Relaxed structures from a DFT study of randomly placed interstitial O atoms in CuAl2 (I4/mcm); 2.9 per 100 lattice sites

They can include metastable forms, forms that only their symmetry keeps from distorting, and reference structures, such as a clean host or a free molecule. Many lattices were held, and may come from another functional. Learned potentials proposed many of the starting structures, and made any amorphous part.

A periodic cell (140 Al, 70 Cu and 6 O atoms), relaxed in PBEsol with the lattice free:
216
Lattice="-12.1066 -6.058 4.7842 -6.0579 12.1261 -4.7835 -3.0246 -9.0955 -11.9658" pbc="T T T"
Cu -9.083 3.038 -15.574
Al -10.033 0.977 -14.352
Al -8.161 -0.955 -14.336
Cu -9.089 -3.027 -13.153
Cu -12.132 0.003 -13.176
Cu -9.061 3.04 -13.172
Al -4.154 -7.185 -12.026
Al -8.159 -5.09 -11.961
Al -17.223 -3.952 -11.988
Al -19.094 -2.124 -11.951
Al -7.044 -2.017 -11.959
Al -16.053 -0.94 -11.968
Al -10.037 -0.938 -11.975
Al -14.155 0.968 -11.965
Al -8.114 0.985 -11.967
Al -11.131 2.072 -11.978
Al -10.028 5.093 -11.962
Al -14.015 -4.936 -11.909
Al -11.121 -3.979 -11.949
Al -5.199 -3.926 -11.928
Al -13.028 -2.068 -11.939
Cu -9.067 -9.023 -10.767
Cu -18.226 -6.104 -10.773
O -15.111 -6.042 -10.759
Cu -12.013 -6.041 -10.754
Cu -6.029 -6.04 -10.775
Cu -15.12 -2.948 -10.761
Cu -12.098 0.027 -10.776
Cu -6.06 0.014 -10.763
Cu -9.083 3.052 -10.774
Cu -9.056 -2.992 -10.749
Al -10.131 -11.038 -9.63
Al -13.003 -9.994 -9.603
Al -11.118 -8.104 -9.568
Al -5.071 -8.132 -9.553
Al -14.019 -7.132 -9.625
Al -8.104 -7.012 -9.564
Al -3.928 -5.175 -9.634
Al -16.219 -4.956 -9.609
Al -19.133 -4 -9.587
Al -17.203 -2.075 -9.567
Al -11.132 -2.007 -9.571
Al -20.211 -0.984 -9.584
Al -14.13 -0.953 -9.565
Al -8.187 -0.862 -9.601
Al -10.073 1.015 -9.574
Al -13.038 2.09 -9.554
Al -7.028 2.109 -9.586
Al -11.143 4.022 -9.582
Al -8.115 5.102 -9.568
Al -6.952 -10.006 -9.542
Al -17.283 -8.178 -9.534
Al -10.014 -5.078 -9.55
Al -7.134 -4.109 -9.527
Al -12.995 -3.912 -9.524
Al -4.977 -1.908 -9.532
Al -16.025 0.911 -9.544
O -15.16 -12.147 -8.391
Cu -12.025 -12.105 -8.382
Cu -9.076 -9.095 -8.374
Cu -15.129 -8.996 -8.379
Cu -18.143 -6.05 -8.383
Cu -6.028 -6.115 -8.382
Cu -12.113 -6.045 -8.364
Cu -15.126 -3.028 -8.374
Cu -9.143 -2.993 -8.368
O -6.042 -3.01 -8.377
Cu -18.144 0.025 -8.393
Cu -12.107 0.03 -8.363
Cu -6.062 0.1 -8.374
Cu -15.15 3.031 -8.381
Cu -9.093 3.043 -8.378
Cu -6.041 6.065 -8.373
Al -14.098 -11.076 -7.249
Al -6.979 -8.132 -7.181
Al -16.082 -6.954 -7.201
Al -9.993 -6.973 -7.213
Al -14.176 -5.054 -7.173
Al -2.061 -5.122 -7.165
Al -4.944 -4.115 -7.25
Al -17.215 -3.958 -7.162
Al -11.156 -3.948 -7.168
Al -19.12 -2.047 -7.18
Al -13.075 -2.039 -7.172
Al -7.142 -1.929 -7.229
Al -16.096 -0.954 -7.18
Al -10.057 -0.933 -7.164
Al -14.179 0.969 -7.176
Al -8.142 0.977 -7.193
Al -17.197 2.077 -7.174
Al -11.166 2.091 -7.165
Al -5.111 2.088 -7.15
Al -13.075 4.002 -7.177
Al -7.038 3.98 -7.181
Al -10.059 5.086 -7.173
Al -8.153 7.017 -7.203
Al -11.001 -10.162 -7.124
Al -13.206 -7.96 -7.099
Al -8.144 -5.117 -7.145
Al -3.919 -0.898 -7.145
Cu -12.108 -12.193 -6.002
Cu -15.237 -9.103 -5.995
O -12.108 -9.078 -5.982
Cu -8.995 -9.083 -5.983
Cu -12.107 -5.963 -5.978
Cu -6.044 -6.022 -5.993
Cu -15.136 -3.002 -5.973
Cu -9.048 -3.015 -5.982
Cu -3.041 -3.035 -6.017
Cu -18.162 0.02 -5.989
Cu -12.115 0.01 -5.966
Cu -6.066 -0.031 -5.993
Cu -15.136 3.022 -5.978
Cu -9.092 3.011 -5.983
Cu -6.146 6.039 -5.987
Cu -12.11 6.075 -5.973
Cu -9.131 9.066 -5.983
Al -13.162 -10.181 -4.822
Al -11.001 -7.986 -4.835
Al -8.097 -7.012 -4.795
Al -10.018 -5.081 -4.798
Al -3.968 -5.124 -4.774
Al -16.114 -5.03 -4.779
Al -7.002 -3.979 -4.779
Al -13.058 -3.948 -4.776
Al -5.099 -2.086 -4.811
Al -17.205 -2.048 -4.811
Al -11.128 -2.05 -4.779
Al -2.062 -0.99 -4.804
Al -14.184 -0.939 -4.773
Al -4.01 0.93 -4.778
Al -16.094 0.95 -4.792
Al -10.062 0.959 -4.773
Al -7.059 2.018 -4.782
Al -19.134 2.074 -4.795
Al -13.063 2.077 -4.801
Al -17.206 3.98 -4.793
Al -11.141 3.974 -4.793
Al -8.124 5.045 -4.775
Al -14.184 5.064 -4.774
Al -9.988 6.941 -4.83
Al -7.026 8.112 -4.814
Al -14.226 -6.926 -4.743
Al -8.144 -0.947 -4.749
Al -5.179 3.904 -4.748
Cu -15.025 -9.078 -3.62
Cu -12.093 -6.08 -3.599
Cu -6.057 -6.059 -3.592
Cu -3.053 -3.051 -3.614
Cu -15.129 -2.983 -3.572
Cu -9.071 -3.04 -3.584
Cu -12.138 -0.004 -3.566
Cu -6.068 -0.031 -3.59
Cu -15.149 2.991 -3.574
Cu -9.098 3.01 -3.579
Cu -3.035 3.02 -3.587
Cu -12.115 5.969 -3.582
Cu -6.048 6.038 -3.596
Cu -9.008 9.081 -3.596
Al -13.029 -8.137 -2.396
Al -10.031 -7.036 -2.371
Al -14.127 -5.084 -2.407
Al -8.12 -5.111 -2.41
Al -11.103 -4.034 -2.388
Al -5.109 -4.001 -2.401
Al -12.992 -2.141 -2.424
Al -7.009 -2.096 -2.395
Al -1.022 -2.085 -2.416
Al -10.022 -0.974 -2.39
Al -4.017 -1.004 -2.425
Al -2.148 0.887 -2.442
Al -8.115 0.965 -2.379
Al -14.069 1.063 -2.364
Al -5.142 2.041 -2.399
Al -17.284 2.126 -2.434
Al -11.148 2.075 -2.375
Al -13.051 3.962 -2.377
Al -7.035 3.988 -2.377
Al -16.133 5.069 -2.402
Al -10.012 5.097 -2.419
Al -4.029 5.082 -2.397
Al -8.107 7.013 -2.397
Al -11.014 7.983 -2.447
Al -16.251 -1.107 -2.328
Al -14.23 6.951 -2.339
Cu -12.094 -6.078 -1.201
Cu -15.132 -3.119 -1.186
Cu -9.053 -3.042 -1.177
O -15.148 -0.012 -1.18
Cu -12.032 0.012 -1.176
Cu -6.06 -0.044 -1.191
Cu -9.11 3.04 -1.18
Cu -3.14 3.022 -1.198
Cu -15.122 3.087 -1.186
Cu -12.103 6.064 -1.19
Al -14.05 -1.126 -0.064
Al -10.037 -5.141 -0.009
Al -13.064 -4.026 0.002
Al -11.168 -2.116 -0.015
Al -4.962 -1.947 0.048
Al -2.09 -0.969 -0.008
Al -8.15 -0.94 -0.027
Al -9.973 0.938 -0.023
Al -3.995 0.961 0.001
Al -16.257 1.074 -0.048
Al -7.013 2.067 -0.023
Al -17.231 3.975 -0.003
Al -7.155 -4.152 0.061
Al -13.144 1.977 0.066
Cu -12.128 -6.064 1.191
O -6.049 -3.051 1.179
Cu -9.175 -3.036 1.21
Cu -12.124 -0.093 1.208
Al -11.043 -4.148 2.43
Al -13.24 -1.945 2.467
Cu -12.137 -6.15 3.576

A periodic cell (140 Al, 70 Cu and 6 O atoms), relaxed in PBEsol with the lattice free:
216
Lattice="-2.9909 -3.0449 -11.9661 -3.0069 -15.1373 2.3752 -15.1142 3.0524 2.4315" pbc="T T T"
Cu -5.981 -6.074 -10.765
Cu -2.983 -3.044 -10.77
Cu -9.021 -3.108 -10.741
Al -6.904 -16.117 -9.595
Al -8.009 -13.099 -9.554
Al -6.916 -10.06 -9.573
Al -5.027 -8.121 -9.575
Al -10.894 -7.935 -9.619
Al -8.043 -7.006 -9.571
Al -3.937 -5.109 -9.555
Al -6.95 -4.009 -9.564
Al -5.036 -2.089 -9.567
Al -9.881 -11.204 -9.523
Al -9.973 -5.108 -9.541
Al -13.063 -3.998 -9.524
Al -11.163 -2.123 -9.499
Al -14.138 -0.983 -9.531
Cu -8.92 -15.159 -8.38
O -12.027 -15.145 -8.38
Cu -5.98 -12.127 -8.389
Cu -12.063 -12.023 -8.389
Cu -15.048 -9.085 -8.368
Cu -9.033 -9.077 -8.383
Cu -12.06 -6.073 -8.357
Cu -6.005 -6.07 -8.366
Cu -9.049 -3.013 -8.364
Cu -2.997 -3.04 -8.379
Cu -18.097 -6.035 -8.344
Cu -15.092 -3.027 -8.33
Al -10.941 -16.241 -7.227
Al -6.925 -14.179 -7.181
Al -13.091 -14.075 -7.176
Al -16.05 -13.071 -7.173
Al -20.145 -11.133 -7.168
Al -8.023 -11.113 -7.19
Al -5.055 -10.062 -7.201
Al -11.093 -10.013 -7.192
Al -13.012 -8.113 -7.159
Al -6.974 -8.128 -7.184
Al -16.051 -7.024 -7.159
Al -3.959 -7.033 -7.171
Al -14.133 -5.093 -7.172
Al -8.068 -5.078 -7.172
Al -11.122 -3.985 -7.159
Al -5.078 -3.988 -7.21
Al -9.973 -0.941 -7.188
Al -19.038 -14.185 -7.126
Al -9.91 -13.003 -7.146
Al -14.157 -11.166 -7.144
Al -17.153 -10.017 -7.145
Al -19.052 -8.092 -7.145
Al -9.983 -7.009 -7.139
Al -17.145 -3.983 -7.128
Al -13.021 -2.071 -7.144
Al -6.976 -2.079 -7.136
Al -16.042 -0.952 -7.147
Cu -15.053 -15.139 -5.98
Cu -9.039 -15.134 -6.002
Cu -18.091 -12.097 -5.978
Cu -12.049 -12.104 -6.002
Cu -6.007 -12.117 -5.989
Cu -15.07 -9.082 -5.974
Cu -9.049 -9.092 -5.984
Cu -6.004 -6.073 -5.967
Cu -12.062 -6.037 -5.955
Cu -9.075 -3.026 -5.964
Cu -3.019 -3.045 -5.979
Cu -12.061 -0.012 -5.968
Cu -18.101 -6.036 -5.942
Cu -15.079 -3.013 -5.936
Al -6.984 -16.122 -4.804
Al -17.136 -14.161 -4.773
Al -11.092 -14.161 -4.807
Al -5.074 -14.197 -4.838
Al -20.15 -13.067 -4.781
Al -8.08 -13.074 -4.8
Al -14.137 -13.049 -4.763
Al -3.96 -11.203 -4.791
Al -16.049 -11.133 -4.783
Al -10.007 -11.147 -4.785
Al -13.032 -10.059 -4.774
Al -7.034 -10.093 -4.781
Al -19.059 -10.037 -4.758
Al -5.146 -8.203 -4.824
Al -17.144 -8.112 -4.761
Al -11.108 -8.137 -4.793
Al -8.091 -7.063 -4.796
Al -14.136 -7.039 -4.762
Al -16.046 -5.116 -4.769
Al -9.952 -5.148 -4.799
Al -6.983 -3.977 -4.784
Al -17.202 -2.051 -4.763
Al -5.088 -2.05 -4.773
Al -14.209 -0.869 -4.818
Al -8.09 -0.948 -4.786
Al -16.091 1.021 -4.752
Al -4.102 -4.965 -4.745
Al -13.177 -4.132 -4.711
Al -11 -1.939 -4.741
Cu -9.048 -15.133 -3.608
Cu -18.11 -12.085 -3.584
Cu -12.064 -12.115 -3.593
Cu -6.021 -12.126 -3.592
Cu -3.033 -9.188 -3.591
Cu -15.097 -9.092 -3.57
Cu -9.079 -9.092 -3.576
Cu -12.075 -6.141 -3.566
O -3.014 -6.06 -3.599
Cu -6.118 -6.049 -3.586
Cu -15.21 -3.006 -3.559
O -12.092 -3.023 -3.588
Cu -8.994 -3.018 -3.578
Cu -3.012 -2.965 -3.599
Cu -12.068 0.084 -3.588
Cu -18.142 -6.047 -3.549
Al -5.165 -9.997 -2.456
Al -4.125 -7.123 -2.45
Al -1.916 -4.968 -2.455
Al -13.163 -1.91 -2.451
Al -5.084 -16.084 -2.423
Al -7.003 -14.181 -2.403
Al -13.005 -14.15 -2.394
Al -4.119 -13.214 -2.363
Al -10.013 -13.077 -2.402
Al -16.062 -13.047 -2.399
Al -14.129 -11.146 -2.401
Al -8.123 -11.139 -2.382
Al -17.155 -10.029 -2.383
Al -11.124 -10.046 -2.381
Al -13.037 -8.15 -2.355
Al -7.034 -8.103 -2.402
Al -16.075 -7.05 -2.391
Al -9.981 -7.001 -2.41
Al -8.107 -5.076 -2.365
Al -10.996 -4.112 -2.444
Al -5.135 -3.915 -2.368
Al -0.944 -2.081 -2.399
Al -7.006 -2.012 -2.373
Al -4.018 -0.99 -2.377
Al -16.012 -0.866 -2.416
Al -9.96 -0.906 -2.353
Al -14.116 1 -2.393
Al -14.188 -5.158 -2.325
Al -17.069 -4.125 -2.317
Cu -9.045 -15.125 -1.206
Cu -18.117 -12.056 -1.183
Cu -12.052 -12.084 -1.181
Cu -6.115 -12.112 -1.204
O -3.046 -12.111 -1.212
Cu -15.101 -9.096 -1.161
Cu -9.091 -9.058 -1.166
Cu -3.016 -8.975 -1.222
Cu -12.05 -6.045 -1.173
Cu -6.035 -6.02 -1.189
Cu -3.003 -3.057 -1.211
Cu -15.011 -3.019 -1.192
Cu -9.077 -3.021 -1.182
Cu -12.069 -0.026 -1.191
Cu -6.028 0.023 -1.162
Al -4.111 -10.996 -0.074
Al -11.077 -14.172 -0.033
Al -5.13 -14.248 0.027
Al -14.106 -13.085 0.018
Al -8.079 -13.105 0.012
Al -16.01 -11.215 0.007
Al -9.94 -11.229 -0.006
Al -6.962 -10.037 -0.032
Al -11.073 -8.051 0.006
Al -5.071 -8.112 0.032
Al -14.179 -6.969 -0.016
Al -2.041 -6.979 -0.011
Al -3.928 -5.082 -0.012
Al -0.934 -3.98 0.023
Al -13.019 -3.94 0.016
Al -6.923 -3.896 -0.047
Al -11.126 -2.036 0.022
Al -5.012 -2.035 0.004
Al -2.017 -1.005 -0.009
Al -14.147 -0.923 0.028
Al -8.1 -0.944 0.017
Al -13.085 2.018 0.019
Al -13.188 -10.229 0.067
Al -17.058 -7.992 0.065
Al -7.935 -7.132 0.078
Al -16.015 -5.096 0.062
Al -10.118 -4.936 0.071
Al -10.044 0.942 0.056
Cu -18.125 -12.161 1.206
Cu -12.038 -12.2 1.224
Cu -6.001 -12.135 1.191
Cu -8.993 -9.156 1.214
Cu -15.122 -9.087 1.219
O -12.114 -9.104 1.202
Cu -2.979 -9.093 1.168
Cu -12.117 -5.972 1.214
O -8.992 -5.994 1.217
Cu -5.916 -6.034 1.2
Cu -15.118 -2.984 1.206
Cu -9.06 -2.919 1.216
Cu -12.102 0.012 1.224
Al -6.904 -14.247 2.374
Al -14.226 -11.223 2.448
Al -7.918 -11.035 2.442
Al -17.086 -10.151 2.388
Al -11.037 -10.138 2.35
Al -13.169 -7.963 2.369
Al -10.058 -7.019 2.412
Al -16.006 -6.922 2.429
Al -14.136 -5.02 2.418
Al -11.187 -3.883 2.427
Al -13.082 -2.006 2.42
Al -14.138 0.999 2.436
Al -10.129 -13.216 2.461
Cu -18.121 -12.085 3.601
Cu -12.147 -12.072 3.6
Cu -15.111 -9.062 3.588

A periodic cell (140 Al, 70 Cu and 6 O atoms), relaxed in PBEsol with the lattice free:
216
Lattice="12.1582 -6.0769 0.0035 -3.0155 -9.0737 11.9682 -3.0227 -9.0751 -11.9707" pbc="T T T"
Cu -3.012 -9.058 -10.76
Al 7.083 -14.154 -9.586
Al 4.025 -13.028 -9.562
Al 2.101 -11.151 -9.576
Al -0.927 -10.011 -9.58
Cu 3.076 -15.139 -8.391
Cu 0.032 -12.109 -8.36
Cu 6.093 -12.091 -8.351
Cu -3.012 -9.059 -8.363
Cu 3.052 -9.091 -8.378
Al 7.025 -16.092 -7.214
Al -0.897 -14.263 -7.212
Al 5.161 -14.224 -7.216
Al 1.996 -13.213 -7.155
Al 8.072 -13.167 -7.152
Al -1.956 -11.049 -7.156
Al 0.958 -9.983 -7.215
Al 7.011 -9.956 -7.193
Al -0.898 -8.129 -7.216
Al 4.14 -11 -7.137
Cu 6.014 -18.229 -5.981
Cu 3.057 -15.223 -5.999
O -3.042 -12.143 -5.972
Cu 0.023 -12.118 -5.995
O 3.062 -12.107 -5.995
Cu 6.105 -12.099 -5.973
O 9.168 -12.08 -6.011
Cu -3.017 -9.07 -5.986
Cu 3.06 -8.987 -5.989
Cu 0.098 -6.017 -5.98
Al 2.056 -17.207 -4.794
Al 8.059 -17.102 -4.813
Al -0.944 -16.153 -4.807
Al 5.102 -16.128 -4.804
Al 0.944 -14.26 -4.769
Al 7.002 -14.239 -4.802
Al -1.926 -13.209 -4.83
Al 4.134 -13.201 -4.821
Al 1.994 -11.013 -4.834
Al 8.08 -11.031 -4.819
Al -0.883 -9.981 -4.79
Al 1.018 -8.077 -4.79
Al 7.076 -8.087 -4.783
Al -1.928 -7.086 -4.832
Al 4.028 -6.986 -4.777
Al -0.876 -3.891 -4.763
Al 7.147 -20.186 -4.727
Al 5.18 -9.966 -4.744
Cu 6.125 -18.117 -3.6
Cu -2.949 -15.121 -3.601
Cu 3.057 -15.129 -3.604
Cu 9.149 -15.107 -3.603
Cu 0.037 -12.12 -3.625
Cu 6.129 -12.105 -3.592
Cu 9.128 -9.152 -3.563
Cu 3.071 -9.095 -3.595
Cu -0.024 -6.041 -3.586
Al 4.995 -20.11 -2.448
Al 2.093 -19.115 -2.395
Al -2.027 -17.203 -2.393
Al 4.02 -17.21 -2.409
Al -4.941 -16.227 -2.443
Al 0.997 -16.109 -2.392
Al 7.051 -16.097 -2.36
Al -0.909 -14.201 -2.373
Al 5.125 -14.195 -2.365
Al 2.094 -13.08 -2.412
Al -3.906 -13 -2.383
Al 3.993 -11.176 -2.434
Al -2.012 -11.144 -2.434
Al 1.022 -10.078 -2.371
Al 6.973 -9.97 -2.371
Al -0.862 -8.2 -2.407
Al 11.193 -8.152 -2.358
Al 5.097 -8.098 -2.379
Al 2.102 -7.015 -2.395
Al 8.122 -7.042 -2.404
Al 4.014 -5.086 -2.378
Al 0.986 -3.971 -2.392
Al 8.041 -13.213 -2.345
Al 10.221 -11.045 -2.332
Cu 3.089 -21.192 -1.194
Cu 0.034 -18.166 -1.194
Cu 6.108 -18.226 -1.213
Cu 3.053 -15.156 -1.204
Cu -3.034 -15.135 -1.213
Cu 0.024 -12.13 -1.216
Cu 6.026 -12.096 -1.197
O 9.147 -12.149 -1.175
Cu -3.015 -9.165 -1.212
Cu 3.074 -9.083 -1.19
Cu 9.097 -9.03 -1.165
Cu 6.074 -6.063 -1.171
Cu 0.085 -6.039 -1.201
Cu 3.044 -3.008 -1.183
Al -1.906 -7.177 -0.058
Al 5.148 -22.14 0.015
Al 7.074 -20.253 0.005
Al 1.023 -20.212 0.012
Al -2.026 -19.106 0.017
Al 4.024 -19.108 0.026
Al -3.953 -17.194 0.035
Al 2.099 -17.208 -0.002
Al 8.162 -17.245 -0.012
Al 5.092 -16.171 -0.01
Al -0.953 -16.091 -0.003
Al 6.999 -14.292 0.027
Al 0.985 -14.19 -0.012
Al -2.044 -13.077 -0.023
Al 3.993 -13.093 -0.006
Al 2.074 -11.182 -0.009
Al 8.08 -11.093 -0.042
Al 4.98 -10.182 0.045
Al -0.942 -10.071 -0.011
Al 0.967 -8.124 -0.016
Al 10.105 -7.002 0.033
Al 3.943 -6.947 -0.03
Al 2.067 -5.05 0.016
Al 8.155 -5.073 0.022
Al 5.109 -3.955 0.016
Al -0.871 -3.919 0.037
Al 1.01 -2.014 0.016
Al 7.178 -7.981 0.074
Cu 3.088 -21.17 1.211
Cu 6.108 -18.185 1.196
Cu 0.038 -18.147 1.197
Cu -3.015 -15.109 1.191
Cu 3.058 -15.149 1.192
Cu 9.131 -15.149 1.182
Cu 6.112 -12.212 1.181
Cu 0.012 -12.117 1.184
Cu 2.964 -9.102 1.186
O 6.081 -9.097 1.196
Cu 9.206 -9.128 1.207
Cu -0.018 -6.052 1.19
Cu 6.078 -5.977 1.203
Cu 3.043 -3.016 1.219
Al 4.991 -7.995 2.334
Al 5.151 -20.237 2.406
Al 2.124 -19.097 2.374
Al -2.024 -17.164 2.394
Al 4.045 -17.201 2.402
Al -5.086 -16.058 2.392
Al 0.987 -16.085 2.381
Al 7.079 -16.135 2.392
Al -0.951 -14.174 2.39
Al 5.129 -14.218 2.393
Al 2.061 -13.105 2.381
Al 8.177 -13.106 2.387
Al -3.963 -13.037 2.361
Al 3.957 -11.244 2.418
Al 10.085 -11.208 2.369
Al -2.044 -11.136 2.385
Al 7.156 -10.156 2.396
Al 0.954 -10.056 2.399
Al -0.946 -8.137 2.421
Al 11.234 -8.141 2.407
Al 2.053 -7.019 2.383
Al 8.22 -6.975 2.431
Al 3.981 -5.1 2.366
Al 0.973 -3.979 2.417
Cu 6.109 -18.191 3.602
Cu 9.134 -15.159 3.591
Cu -3.029 -15.113 3.594
Cu 3.06 -15.139 3.586
Cu 0.015 -12.12 3.581
Cu 6.098 -12.115 3.574
Cu 3.076 -9.108 3.56
Cu 9.136 -9.108 3.595
Cu 0.005 -6.043 3.597
Al 7.24 -20.065 4.836
Al 2.095 -17.152 4.787
Al 8.188 -17.193 4.799
Al 5.133 -16.081 4.774
Al -0.915 -16.05 4.764
Al 1.008 -14.161 4.784
Al 7.06 -14.191 4.759
Al 4.041 -13.076 4.781
Al -2.035 -13.027 4.782
Al 2.095 -11.17 4.759
Al 8.166 -11.218 4.808
Al 5.121 -10.074 4.771
Al -0.947 -10.049 4.776
Al 0.993 -8.16 4.767
Al 7.026 -8.176 4.764
Al 4.02 -7.065 4.79
Al -2.069 -7.033 4.785
Al -1.082 -4.122 4.796
Cu 6.118 -18.072 6.001
Cu 3.079 -15.113 5.986
Cu 9.137 -15.128 6.004
Cu 0.04 -12.111 5.98
Cu 6.108 -12.128 5.99
Cu 3.054 -9.125 5.963
Cu -0.012 -6.163 5.99
Al 6.961 -10.013 7.144
Al 7.062 -16.092 7.219
Al -0.914 -14.154 7.201
Al 5.118 -14.182 7.194
Al 2.094 -13.075 7.188
Al 4.008 -11.163 7.177
Al -1.985 -11.116 7.175
Al 1.025 -10.09 7.172
Al -0.886 -8.23 7.157
Al 7.995 -13.249 7.253
Cu 3.063 -15.129 8.394
O 9.112 -12.156 8.399
Cu 0.041 -12.111 8.388
Cu 6.011 -12.118 8.389
Cu -3.015 -9.158 8.395
Cu 3.049 -9.099 8.379
Al 6.995 -14.246 9.635
Al 4.003 -13.069 9.597
Al 2.099 -11.156 9.591
Al -0.924 -10.04 9.579
Cu 9.14 -15.115 10.781
